Relaxed structures: Al0.4375Ga0.5625N/In0.0625Al0.9375N on AlN(0001)

Each layer is strained to the substrate's lattice, and an alloy is one quasirandom cell.

A superlattice of the two layers (Al34Ga13InN48), relaxed in r2SCAN:
96
Lattice="6.204 0 0 -3.102 5.3728 0 0 0 30.5416" pbc="T T T"
N 0.033 1.807 0.626
N 3.068 1.815 0.632
N 1.557 4.438 0.639
N -1.557 4.477 0.66
Al 0 3.581 1.247
Al 1.553 0.897 1.258
Ga 4.651 0.897 1.27
Al 3.102 3.579 1.269
N 0.001 3.584 3.136
N 1.588 0.915 3.157
N 4.617 0.913 3.223
N 3.101 3.542 3.161
Ga 0.008 1.795 3.825
Al 3.093 1.797 3.831
Ga -1.552 4.477 3.822
Ga 1.552 4.468 3.842
N 3.095 1.832 5.739
N 0.004 1.795 5.77
N -1.583 4.46 5.78
N 1.58 4.455 5.802
Ga 1.555 0.895 6.433
Ga 4.646 0.902 6.42
Ga -0.007 3.584 6.448
Al 3.106 3.578 6.415
N 3.142 3.601 8.313
N 1.52 0.875 8.397
N 4.687 0.918 8.379
N -0.035 3.564 8.409
Al 0.006 1.792 9.012
Ga 3.1 1.801 9.009
Al -1.557 4.476 9.011
Ga 1.562 4.472 9.007
N 0.036 1.808 10.909
N -1.556 4.478 10.924
N 3.07 1.815 10.958
N 1.559 4.439 10.962
Al 1.549 0.893 11.548
Al -0.005 3.58 11.533
Ga 4.658 0.901 11.568
Al 3.11 3.583 11.567
N 1.585 0.913 13.449
N -0.002 3.58 13.424
N 4.623 0.916 13.517
N 3.106 3.543 13.461
Ga 0.01 1.795 14.132
Al 3.095 1.793 14.121
Ga -1.548 4.478 14.122
Ga 1.55 4.469 14.127
N 3.098 1.79 16.028
N 0.003 1.793 16.09
N -1.548 4.478 16.084
N 1.548 4.474 16.087
Al 1.556 0.899 16.668
Al 4.647 0.899 16.66
Al 0 3.581 16.68
Al 3.102 3.575 16.658
N 3.102 3.578 18.546
N 1.552 0.897 18.564
N 4.652 0.898 18.559
N -0.001 3.58 18.571
Al -0.001 1.789 19.176
Al 3.102 1.796 19.162
Al -1.557 4.475 19.159
Al 1.556 4.475 19.156
N 3.102 1.801 21.048
N -1.561 4.472 21.047
N 1.56 4.473 21.045
N -0.001 1.79 21.083
Al 0 3.601 21.649
Al 1.567 0.885 21.652
Al 4.636 0.885 21.652
Al 3.101 3.582 21.68
N 1.671 0.826 23.526
N 4.532 0.825 23.526
N 0 3.72 23.524
N 3.101 3.581 23.607
Al 3.102 1.779 24.209
Al -1.542 4.482 24.207
Al 1.54 4.482 24.209
In -0.001 1.791 24.266
N 3.102 1.785 26.134
N -1.547 4.479 26.13
N 1.545 4.48 26.134
N -0.001 1.791 26.374
Al 3.102 3.582 26.746
Al 1.572 0.881 26.808
Al 4.631 0.882 26.812
Al -0.002 3.607 26.81
N 1.565 0.884 28.693
N 4.639 0.887 28.701
N -0.003 3.599 28.698
N 3.104 3.583 28.655
Al 0.002 1.791 29.264
Al 3.099 1.796 29.29
Al -1.556 4.476 29.303
Al 1.555 4.473 29.294
